Relaxed point defects in Hf3Zr5N2 (Ibam)

Each is one defect in a periodic cell, named by the atoms that it adds and removes. Nearby atoms may have rearranged, and its site needn't be the most stable one. Unless it was free, the lattice is the bulk crystal's, which may come from another functional.

One interstitial H atom (HHf12N8Zr20), relaxed in r2SCAN with the lattice free:
41
Lattice="-8.5261 0.0012 0.0003 -21.314 -6.7141 -3.2673 -42.6287 -13.4545 6.5911" pbc="T T T"
Zr -25.58 -6.607 -1.685
Zr -38.362 -9.896 -1.624
Hf -21.307 -6.699 -1.626
Zr -12.785 -3.485 -1.628
N -42.65 -11.878 0.018
Hf -44.832 -11.761 0.028
Zr -40.407 -11.772 0.029
H -34.075 -8.996 0.034
Hf -32.062 -8.391 0.008
Zr -27.6 -8.397 0.011
N -29.861 -8.266 0.009
N -21.282 -5.15 -0.002
Zr -23.53 -5.024 0.006
Hf -19.099 -5.007 0.005
Zr -10.747 -1.65 0.003
Hf -6.305 -1.659 -0.001
N -8.493 -1.542 0.001
Zr -38.365 -9.916 1.645
Hf -29.833 -6.725 1.641
Zr -12.784 -3.545 1.641
Zr -59.678 -16.64 1.661
Hf -51.152 -13.451 1.663
Zr -46.884 -13.443 1.668
Zr -34.096 -10.276 1.67
Zr -25.581 -6.632 1.692
N -63.967 -18.586 3.32
Hf -66.141 -18.465 3.309
Zr -61.731 -18.47 3.309
Hf -53.356 -15.112 3.309
Zr -48.938 -15.103 3.308
N -51.178 -15.004 3.308
N -42.597 -11.888 3.314
Zr -44.839 -11.764 3.301
Hf -40.418 -11.763 3.303
Zr -32.059 -8.397 3.289
Hf -27.62 -8.406 3.292
N -29.808 -8.283 3.289
Zr -46.885 -13.434 4.941
Hf -42.626 -13.44 4.948
Zr -34.097 -10.23 4.935
Zr -59.675 -16.634 4.963
